Relaxed structures: GaSb/In0.6875Al0.3125As0.75Sb0.25 on In0.75Al0.25As(110)

Each layer is strained to the substrate's lattice, and an alloy is one quasirandom cell.

Bulk In0.6875Al0.3125As0.75Sb0.25, strained in its (110) plane (5 Al, 12 As, 11 In and 4 Sb atoms), relaxed in r2SCAN+rVV10:
32
Lattice="8.4584 0 0 0 11.962 0 0 0 8.6577" pbc="T T T"
Sb 6.24 10.398 1.029
As 2.138 4.531 1.131
As 6.319 4.558 1.14
In 4.214 6.111 1.081
As 2.24 10.298 1.133
In 0.015 6.023 1.171
In 0.121 11.893 1.156
Al 4.106 11.899 1.198
As 4.207 1.372 3.173
In 6.291 2.974 3.248
As 0.009 1.479 3.278
In 2.158 2.99 3.265
As 0.126 7.565 3.258
Al 2.162 8.932 3.264
In 6.32 8.861 3.331
As 4.116 7.451 3.355
As 6.214 4.62 5.347
In 0.028 5.987 5.329
In 0.033 11.82 5.342
In 4.2 11.855 5.33
As 2.247 4.592 5.356
Al 4.198 6.066 5.387
As 2.136 10.248 5.377
As 6.327 10.354 5.464
As 4.204 7.514 7.448
Sb 0.019 1.518 7.546
Al 6.203 8.964 7.466
In 2.157 3.205 7.552
In 6.296 3.186 7.566
Sb 0.011 7.622 7.571
Al 2.246 9.035 7.57
Sb 4.201 1.396 7.665

A superlattice of the two layers (10 Al, 24 As, 32 Ga, 22 In and 40 Sb atoms), relaxed in r2SCAN:
128
Lattice="8.4584 0 0 0 11.962 0 0 0 34.8122" pbc="T T T"
Ga 4.233 6.198 1.002
Sb 2.142 10.427 1.017
Sb 6.321 4.629 1.142
Sb 6.32 10.424 1.078
Ga 8.457 11.942 1.104
Ga 4.233 0.016 1.174
Sb 2.138 4.646 1.181
Ga 8.454 6.111 1.188
Sb 0.001 1.537 3.243
Sb 4.228 1.547 3.303
Ga 2.119 3.079 3.293
Ga 6.339 3.081 3.277
Sb 4.231 7.56 3.269
Ga 2.116 9.075 3.286
Ga 6.342 9.073 3.326
Sb 8.457 7.562 3.36
Ga 4.228 6.052 5.434
Ga 0.003 0.125 5.47
Ga 4.227 0.11 5.504
Sb 2.112 4.526 5.492
Sb 6.347 4.526 5.486
Ga 0.002 6.057 5.505
Sb 2.112 10.549 5.474
Sb 6.347 10.559 5.487
Sb 4.228 7.534 7.624
Sb 0.002 1.566 7.669
Sb 4.227 1.562 7.694
Ga 2.117 3.088 7.692
Ga 6.342 3.087 7.696
Sb 0.001 7.541 7.672
Ga 2.116 9.07 7.664
Ga 6.342 9.065 7.651
Ga 0.002 0.087 9.842
Ga 4.228 6.089 9.828
Sb 6.343 10.526 9.839
Ga 4.228 0.088 9.87
Sb 2.116 4.56 9.868
Sb 6.342 4.559 9.881
Ga 0.001 6.083 9.855
Sb 2.115 10.517 9.88
Sb 8.456 1.56 12.021
Ga 2.114 3.081 12.047
Sb 4.232 7.547 12.02
Sb 8.454 7.54 12.037
Ga 6.345 9.074 12.026
Sb 4.232 1.563 12.051
Ga 6.344 3.096 12.08
Ga 2.112 9.066 12.095
Ga 0.003 0.107 14.208
Ga 4.225 0.112 14.24
Sb 2.12 4.545 14.233
Ga 0.005 6.068 14.208
Ga 4.225 6.071 14.19
Sb 6.34 10.547 14.201
Sb 6.338 4.536 14.298
Sb 2.117 10.541 14.299
Ga 6.332 9.031 16.339
Sb 0.018 1.583 16.376
Ga 2.133 3.097 16.434
Sb 4.211 7.53 16.371
Sb 0.026 7.573 16.351
Sb 4.199 1.504 16.474
Ga 6.318 3.058 16.512
Ga 2.138 9.113 16.543
As 2.113 4.349 18.533
Sb 6.262 10.429 18.538
As 6.345 4.386 18.573
In 0.019 5.903 18.577
Al 4.101 11.901 18.643
In 4.21 5.899 18.651
As 2.212 10.33 18.719
In 0.121 11.932 18.654
As 4.21 1.312 20.66
In 2.149 2.916 20.749
In 6.3 2.9 20.747
As 0.123 7.458 20.674
As 0.008 1.419 20.828
As 4.116 7.359 20.847
Al 2.152 8.847 20.756
In 6.32 8.782 20.772
As 2.249 4.537 22.825
As 6.213 4.563 22.821
In 0.027 5.93 22.793
In 4.201 11.761 22.797
Al 4.202 6.008 22.894
As 2.138 10.15 22.868
As 6.322 10.245 22.935
In 0.029 11.714 22.853
Sb 0.018 1.436 25.042
In 2.158 3.127 25.01
In 6.29 3.1 25.018
As 4.204 7.433 24.96
Al 6.201 8.881 24.955
Sb 4.196 1.308 25.131
Sb 0.01 7.542 25.055
Al 2.247 8.951 25.054
As 6.321 4.467 27.25
In 4.216 6.018 27.243
As 2.24 10.225 27.25
Sb 6.241 10.322 27.175
As 2.137 4.442 27.257
In 0.013 5.936 27.315
In 0.121 11.819 27.317
Al 4.106 11.821 27.332
As 4.203 1.287 29.311
In 6.294 2.882 29.348
In 2.155 2.913 29.398
As 0.127 7.479 29.407
Al 2.158 8.848 29.355
As 0.012 1.391 29.451
As 4.114 7.374 29.509
In 6.321 8.783 29.48
As 6.224 4.564 31.407
As 2.13 10.163 31.445
As 2.245 4.518 31.492
In 0.031 5.923 31.502
Al 4.208 5.989 31.546
In 0.029 11.738 31.529
In 4.204 11.76 31.469
As 6.33 10.258 31.633
In 6.317 3.139 33.6
As 4.227 7.432 33.631
Al 2.236 8.913 33.582
Sb 8.455 1.424 33.746
In 2.139 3.12 33.682
Al 6.214 8.916 33.67
Sb 4.231 1.37 33.757
Sb 8.456 7.517 33.793
